Relaxed surfaces of ScOI (P4/nmm)

Miller indices refer to the conventional cell with roughly a = 3.7 Å, c = 9.1 Å. A slab's termination, or an adsorbate's site, needn't be the most stable one. Unless it was free, the lattice is the bulk crystal's, which may come from another functional.

A (001) slab (4 I, 4 O and 4 Sc atoms), relaxed in r2SCAN+rVV10:
12
Lattice="3.7142 0 0 0 3.7142 0 0 0 29.6736" pbc="T T F"
I 2.786 2.786 7.45
Sc 0.929 0.929 9.333
O 2.786 0.929 10.309
O 0.929 2.786 10.309
Sc 2.786 2.786 11.285
I 0.929 0.929 13.168
I 2.786 2.786 16.506
Sc 0.929 0.929 18.388
O 2.786 0.929 19.365
O 0.929 2.786 19.365
Sc 2.786 2.786 20.341
I 0.929 0.929 22.224

A (001) slab (6 I, 6 O and 6 Sc atoms), relaxed in r2SCAN+rVV10 with the first 6 atoms held:
18
Lattice="3.7142 0 0 0 3.7142 0 0 0 38.7292" pbc="T T F"
I 2.786 2.786 16.506
Sc 0.929 0.929 18.388
O 2.786 0.929 19.365
O 0.929 2.786 19.365
Sc 2.786 2.786 20.341
I 0.929 0.929 22.224
I 2.786 2.786 7.45
Sc 0.929 0.929 9.333
O 2.786 0.929 10.309
O 0.929 2.786 10.309
Sc 2.786 2.786 11.285
I 0.929 0.929 13.168
I 2.786 2.786 25.561
Sc 0.929 0.929 27.444
O 2.786 0.929 28.42
O 0.929 2.786 28.42
Sc 2.786 2.786 29.397
I 0.929 0.929 31.279
